Relaxed structures: Ca2Fe2N3

A uniaxial stress strained Ca2Fe2N3 along [010]. Positive strain is tensile. Indices refer to the conventional cell of the ordered crystal (C2/m). The atoms and the rest of the lattice relaxed, so that the only stress is the imposed one.

Ca2Fe2N3 (C2/m), relaxed in PBEsol (VASP):
{"group": "C2/m", "cell": {"a": 9.756, "b": 3.237, "c": 5.544, "beta": 106.05}, "sites": [["Ca", "4i", 0.1061, 0.5, 0.3168], ["Fe", "4i", 0.1627, 0, 0.9125], ["N", "2a", 0, 0, 0], ["N", "4i", 0.2064, 0.5, 0.7605]]}

Ca2Fe2N3 (C2/m), -0.8% uniaxial strain along [010], relaxed in r2SCAN (VASP):
{"group": "C2/m", "cell": {"a": 9.851, "b": 3.236, "c": 5.596, "beta": 106.08}, "sites": [["Ca", "4i", 0.1059, 0.5, 0.3175], ["Fe", "4i", 0.1624, 0, 0.9139], ["N", "2a", 0, 0, 0], ["N", "4i", 0.2065, 0.5, 0.761]]}

Ca2Fe2N3 (C2/m), -0.8% uniaxial strain along [010], relaxed in PBEsol (VASP):
{"group": "C2/m", "cell": {"a": 9.783, "b": 3.211, "c": 5.553, "beta": 105.97}, "sites": [["Ca", "4i", 0.1064, 0.5, 0.3175], ["Fe", "4i", 0.1625, 0, 0.9122], ["N", "2a", 0, 0, 0], ["N", "4i", 0.2075, 0.5, 0.7603]]}

Ca2Fe2N3 (C2/m), -1.6% uniaxial strain along [010], relaxed in r2SCAN (VASP):
{"group": "C2/m", "cell": {"a": 9.878, "b": 3.21, "c": 5.605, "beta": 106.0}, "sites": [["Ca", "4i", 0.1062, 0.5, 0.3181], ["Fe", "4i", 0.1621, 0, 0.9136], ["N", "2a", 0, 0, 0], ["N", "4i", 0.2075, 0.5, 0.7607]]}

Ca2Fe2N3 (C2/m), -1.6% uniaxial strain along [010], relaxed in PBEsol (VASP):
{"group": "C2/m", "cell": {"a": 9.81, "b": 3.185, "c": 5.562, "beta": 105.89}, "sites": [["Ca", "4i", 0.1066, 0.5, 0.3181], ["Fe", "4i", 0.1622, 0, 0.912], ["N", "2a", 0, 0, 0], ["N", "4i", 0.2085, 0.5, 0.76]]}

Ca2Fe2N3 (C2/m), -2.4% uniaxial strain along [010], relaxed in r2SCAN (VASP):
{"group": "C2/m", "cell": {"a": 9.905, "b": 3.184, "c": 5.614, "beta": 105.93}, "sites": [["Ca", "4i", 0.1064, 0.5, 0.3187], ["Fe", "4i", 0.1618, 0, 0.9133], ["N", "2a", 0, 0, 0], ["N", "4i", 0.2085, 0.5, 0.7605]]}

Ca2Fe2N3 (C2/m), -2.4% uniaxial strain along [010], relaxed in PBEsol (VASP):
{"group": "C2/m", "cell": {"a": 9.837, "b": 3.159, "c": 5.571, "beta": 105.82}, "sites": [["Ca", "4i", 0.1069, 0.5, 0.3187], ["Fe", "4i", 0.1619, 0, 0.9118], ["N", "2a", 0, 0, 0], ["N", "4i", 0.2095, 0.5, 0.7597]]}

Ca2Fe2N3 (C2/m), -2.4% uniaxial strain along [010], other dimensions held, relaxed in r2SCAN (VASP):
{"group": "C2/m", "cell": {"a": 9.825, "b": 3.184, "c": 5.588, "beta": 106.16}, "sites": [["Ca", "4i", 0.106, 0.5, 0.3188], ["Fe", "4i", 0.1619, 0, 0.9124], ["N", "2a", 0, 0, 0], ["N", "4i", 0.2076, 0.5, 0.7592]]}

Ca2Fe2N3 (C2/m), -2.4% uniaxial strain along [010], other dimensions held, relaxed in PBEsol (VASP):
{"group": "C2/m", "cell": {"a": 9.757, "b": 3.159, "c": 5.544, "beta": 106.05}, "sites": [["Ca", "4i", 0.1065, 0.5, 0.3189], ["Fe", "4i", 0.1619, 0, 0.9108], ["N", "2a", 0, 0, 0], ["N", "4i", 0.2088, 0.5, 0.7585]]}
